Relaxed crystal structures

LiAgGa2S4 (I-4), relaxed in r2SCAN+rVV10:
{"group": "I-4", "cell": {"a": 5.649, "c": 10.265}, "sites": [["Ag", "2a", 0, 0, 0], ["Li", "2c", 0, 0.5, 0.25], ["Ga", "2b", 0, 0, 0.5], ["Ga", "2d", 0, 0.5, 0.75], ["S", "8g", 0.2202, 0.2418, 0.6296]]}
